Relaxed point defects in MgSiSb2 (I-42d)

Each is one defect in a periodic cell, named by the atoms that it adds and removes. Nearby atoms may have rearranged, and its site needn't be the most stable one. Unless it was free, the lattice is the bulk crystal's, which may come from another functional.

One Si vacancy (Mg16Sb32Si15), relaxed in r2SCAN:
63
Lattice="-12.7867 0 0 -12.7867 -12.7867 0 6.3933 6.3933 11.8137" pbc="T T T"
Si -16.059 -9.625 0.003
Si -9.592 -3.193 0.008
Mg -0.07 -0.053 0.011
Mg -12.812 -6.401 0.058
Si -3.173 -3.043 0.095
Sb -17.508 -11.178 1.434
Sb -8.228 -7.988 1.436
Sb -17.359 -4.775 1.446
Sb -23.803 -11.261 1.469
Sb -14.648 -8.041 1.504
Sb -11.015 -4.769 1.499
Sb -8.18 -1.621 1.499
Sb -1.896 -1.364 1.697
Mg -12.647 -9.44 2.834
Mg -19.226 -9.554 2.928
Si -9.579 -6.37 2.941
Mg -12.85 -3.127 2.92
Si -16.008 -6.387 2.961
Mg -6.327 -3.164 2.974
Si -9.566 -0.013 2.971
Si -3.2 0.471 3.202
Sb -17.52 -7.868 4.437
Sb -14.392 -4.988 4.404
Sb -7.936 -5.009 4.425
Sb -11.16 -1.428 4.411
Sb -4.761 -1.277 4.393
Sb -11.14 -7.775 4.473
Sb -7.994 1.408 4.452
Mg -3.061 2.668 5.328
Mg -3.226 -3.145 5.844
Sb -0.155 0.312 5.798
Si -19.131 -6.438 5.904
Si -12.855 -6.449 5.884
Mg -9.595 -3.249 5.942
Si -6.416 -0.035 5.923
Mg -9.556 3.195 5.967
Sb -14.26 -8.264 7.13
Sb -4.924 1.573 7.29
Sb -20.531 -7.997 7.408
Sb -11.445 -4.864 7.382
Sb -4.969 -4.791 7.351
Sb -14.231 -1.63 7.436
Sb -7.824 -1.609 7.424
Sb 1.567 1.632 7.601
Mg -15.948 -6.516 8.681
Si -6.294 3.198 8.839
Mg -9.585 -6.404 8.854
Si -12.799 -3.226 8.869
Si -6.408 -3.229 8.857
Mg -3.218 -0.003 8.901
Si 0.016 3.231 8.866
Mg -9.481 -0.006 9.041
Sb -14.465 -4.637 10.262
Sb -8.017 -4.607 10.349
Sb -11.211 -1.803 10.334
Sb -1.595 1.815 10.334
Sb -4.759 4.637 10.337
Sb -4.85 -1.801 10.35
Sb -7.926 1.913 10.437
Sb 1.579 4.665 10.368
Mg -12.868 -6.376 11.794
Si -3.248 -3.223 11.792
Mg -0.006 0.015 11.802
